Relaxed point defects in LiGe2N3 (Cmc21)

Each is one defect in a periodic cell, named by the atoms that it adds and removes. Nearby atoms may have rearranged, and its site needn't be the most stable one. Unless it was free, the lattice is the bulk crystal's, which may come from another functional.

One N vacancy (Ge32Li16N47, net moment 1 μB), relaxed in r2SCAN:
95
Lattice="9.5426 5.5138 0 -19.0853 0 0 0 -5.5138 10.0924" pbc="T T T"
Ge -11.105 0.916 0.003
Ge -7.98 0.916 0.003
Ge -6.33 3.666 0.002
Ge -3.211 3.674 0.003
Ge 3.211 3.674 0.003
Ge 6.33 3.666 0.002
N -11.323 0.812 1.865
N -7.762 0.812 1.865
N -1.8 0.815 1.867
N 1.8 0.815 1.867
N -6.563 3.57 1.86
N -2.986 3.57 1.861
N 2.986 3.57 1.861
N 6.563 3.57 1.86
N -14.303 1.11 1.992
N -4.782 1.11 1.992
N -9.543 3.879 2.004
Li 0 1.883 2.081
N 0 3.845 2.065
Ge -17.524 -0.925 2.538
Li -14.32 -0.867 2.5
Ge -11.114 -0.922 2.532
Ge -7.971 -0.922 2.532
Li -4.765 -0.867 2.5
Ge -1.562 -0.925 2.538
Ge -12.751 1.834 2.528
Ge -6.335 1.834 2.528
Ge -3.233 1.836 2.534
Ge 3.233 1.836 2.534
Li -9.543 1.889 2.5
N -11.338 -0.823 4.392
N -7.747 -0.823 4.392
N -1.771 -0.807 4.389
N 1.771 -0.807 4.389
N -6.56 1.945 4.387
N -3.055 1.938 4.388
N 3.055 1.938 4.388
N 6.56 1.945 4.387
N -14.329 -1.088 4.537
N -4.756 -1.088 4.537
N -9.543 1.639 4.533
Li 0 -1.877 5.038
Ge -15.888 -1.819 5.048
Ge -12.782 -1.839 5.045
Li -9.543 -1.777 5.022
Ge -6.303 -1.839 5.045
Ge -3.197 -1.819 5.048
Li -4.766 0.874 5.041
Li 4.766 0.874 5.041
Ge -1.489 0.984 5.024
Ge 1.489 0.984 5.024
Ge -11.106 0.925 5.051
Ge -7.98 0.925 5.051
N -12.536 -1.946 6.903
N -6.549 -1.946 6.903
N -2.98 -1.943 6.907
N 2.98 -1.943 6.907
N -7.764 0.812 6.913
N -1.791 0.813 6.911
N 1.791 0.813 6.911
N 7.764 0.812 6.913
N -9.543 -1.666 7.031
N 0 -1.659 7.08
N -4.776 1.103 7.067
N 4.776 1.103 7.067
Li -4.768 -0.877 7.548
Li 4.768 -0.877 7.548
Ge -15.876 -3.678 7.569
Ge -12.753 -3.688 7.566
Ge -6.332 -3.688 7.566
Ge -3.21 -3.678 7.569
Li -9.543 -3.649 7.577
Li 0 -3.626 7.581
Ge -11.108 -0.935 7.558
Ge -7.977 -0.935 7.558
Ge -1.56 -0.915 7.569
Ge 1.56 -0.915 7.569
N -16.103 -3.577 9.428
N -12.526 -3.58 9.429
N -6.559 -3.58 9.429
N -2.982 -3.577 9.428
N -11.327 -0.83 9.42
N -7.758 -0.83 9.42
N -1.784 -0.823 9.437
N 1.784 -0.823 9.437
N -9.543 -3.87 9.593
N -4.772 -1.119 9.58
N 4.772 -1.119 9.58
N 0 -3.862 9.663
Ge -17.506 -4.613 10.091
Li -14.307 -4.646 10.058
Li -4.778 -4.646 10.058
Ge -1.58 -4.613 10.091
Li -9.543 -1.89 10.08
Li 0 -1.86 10.055
